Relaxed surfaces of BaTe4Ac5Sb2 (P4/mmm)

Miller indices refer to the conventional cell with roughly a = 4.8 Å, c = 20.4 Å. A slab's termination, or an adsorbate's site, needn't be the most stable one. Unless it was free, the lattice is the bulk crystal's, which may come from another functional.

A (001) slab with BaTe beyond the crystal's formula (Ac5Ba2Sb2Te5), relaxed in r2SCAN+rVV10:
14
Lattice="4.771 0 0 0 4.771 0 0 0 36.0407" pbc="T T F"
Ba 0 0 7.904
Te 2.386 2.386 7.905
Te 0 0 11.277
Ac 2.386 2.386 11.366
Ac 0 0 14.649
Sb 2.386 2.386 14.681
Te 0 0 18.02
Ac 2.386 2.386 18.02
Ac 0 0 21.392
Sb 2.386 2.386 21.36
Ac 2.386 2.386 24.674
Te 0 0 24.763
Ba 0 0 28.137
Te 2.386 2.386 28.136

A (001) slab with Ac2BaTe3 beyond the crystal's formula (Ac7Ba2Sb2Te7), relaxed in r2SCAN+rVV10:
18
Lattice="4.771 0 0 0 4.771 0 0 0 42.9482" pbc="T T F"
Te 0 0 7.765
Ac 2.386 2.386 8.19
Ba 0 0 11.301
Te 2.386 2.386 11.424
Te 0 0 14.753
Ac 2.386 2.386 14.806
Ac 0 0 18.122
Sb 2.386 2.386 18.121
Te 0 0 21.474
Ac 2.386 2.386 21.474
Ac 0 0 24.826
Sb 2.386 2.386 24.827
Ac 2.386 2.386 28.142
Te 0 0 28.195
Te 2.386 2.386 31.524
Ba 0 0 31.647
Ac 2.386 2.386 34.759
Te 0 0 35.183

A (001) slab with AcTe beyond the crystal's formula (Ac6BaSb2Te5), relaxed in r2SCAN+rVV10:
14
Lattice="4.771 0 0 0 4.771 0 0 0 36.0407" pbc="T T F"
Te 0 0 7.72
Ac 2.386 2.386 8.125
Ac 0 0 11.211
Sb 2.386 2.386 11.3
Te 0 0 14.604
Ac 2.386 2.386 14.555
Ba 0 0 18.02
Te 2.386 2.386 18.02
Te 0 0 21.437
Ac 2.386 2.386 21.486
Sb 2.386 2.386 24.741
Ac 0 0 24.83
Ac 2.386 2.386 27.916
Te 0 0 28.321

A (001) slab with Ac5Sb2Te3 beyond the crystal's formula (Ac10BaSb4Te7), relaxed in r2SCAN+rVV10:
22
Lattice="4.771 0 0 0 4.771 0 0 0 49.4637" pbc="T T F"
Te 0 0 7.727
Ac 2.386 2.386 8.125
Ac 0 0 11.204
Sb 2.386 2.386 11.313
Te 0 0 14.592
Ac 2.386 2.386 14.617
Ac 0 0 17.96
Sb 2.386 2.386 17.965
Te 0 0 21.319
Ac 2.386 2.386 21.283
Ba 0 0 24.732
Te 2.386 2.386 24.732
Te 0 0 28.144
Ac 2.386 2.386 28.181
Ac 0 0 31.504
Sb 2.386 2.386 31.499
Ac 2.386 2.386 34.846
Te 0 0 34.871
Sb 2.386 2.386 38.151
Ac 0 0 38.26
Ac 2.386 2.386 41.338
Te 0 0 41.737
